Relaxed crystal structures

EuPd2Sb2 (P4/nmm), relaxed in r2SCAN:
{"group": "P4/nmm", "origin": 2, "cell": {"a": 4.628, "c": 10.714}, "sites": [["Eu", "2c", 0.25, 0.25, 0.2408], ["Pd", "2a", 0.75, 0.25, 0], ["Pd", "2c", 0.25, 0.25, 0.6287], ["Sb", "2b", 0.75, 0.25, 0.5], ["Sb", "2c", 0.25, 0.25, 0.872]]}

LaPd2As2 (I4/mmm), relaxed in r2SCAN:
{"group": "I4/mmm", "cell": {"a": 4.338, "c": 10.403}, "sites": [["La", "2a", 0, 0, 0], ["Pd", "4d", 0, 0.5, 0.25], ["As", "4e", 0, 0, 0.3794]]}

LaPd2As2 (P4/nmm), relaxed in r2SCAN:
{"group": "P4/nmm", "origin": 2, "cell": {"a": 4.467, "c": 9.876}, "sites": [["La", "2c", 0.25, 0.25, 0.2504], ["Pd", "2a", 0.75, 0.25, 0], ["Pd", "2c", 0.25, 0.25, 0.6168], ["As", "2b", 0.75, 0.25, 0.5], ["As", "2c", 0.25, 0.25, 0.8681]]}

LaNi2As2 (I4/mmm), relaxed in r2SCAN:
{"group": "I4/mmm", "cell": {"a": 4.109, "c": 10.274}, "sites": [["La", "2a", 0, 0, 0], ["Ni", "4d", 0, 0.5, 0.25], ["As", "4e", 0, 0, 0.3623]]}

YPd2As2 (I4/mmm), relaxed in r2SCAN:
{"group": "I4/mmm", "cell": {"a": 4.194, "c": 10.497}, "sites": [["Y", "2a", 0, 0, 0], ["Pd", "4d", 0, 0.5, 0.25], ["As", "4e", 0, 0, 0.3837]]}

CePd2As2 (I4/mmm), relaxed in r2SCAN:
{"group": "I4/mmm", "cell": {"a": 4.308, "c": 10.381}, "sites": [["Ce", "2a", 0, 0, 0], ["Pd", "4d", 0, 0.5, 0.25], ["As", "4e", 0, 0, 0.3803]]}

LaPd2As2 (P4/mmm), relaxed in r2SCAN:
{"group": "P4/mmm", "cell": {"a": 4.207, "c": 5.61}, "sites": [["La", "1a", 0, 0, 0], ["Pd", "2e", 0, 0.5, 0.5], ["As", "2h", 0.5, 0.5, 0.2366]]}

EuPd2As2 (I4/mmm), relaxed in r2SCAN:
{"group": "I4/mmm", "cell": {"a": 4.326, "c": 10.321}, "sites": [["Eu", "2a", 0, 0, 0], ["Pd", "4d", 0, 0.5, 0.25], ["As", "4e", 0, 0, 0.3793]]}
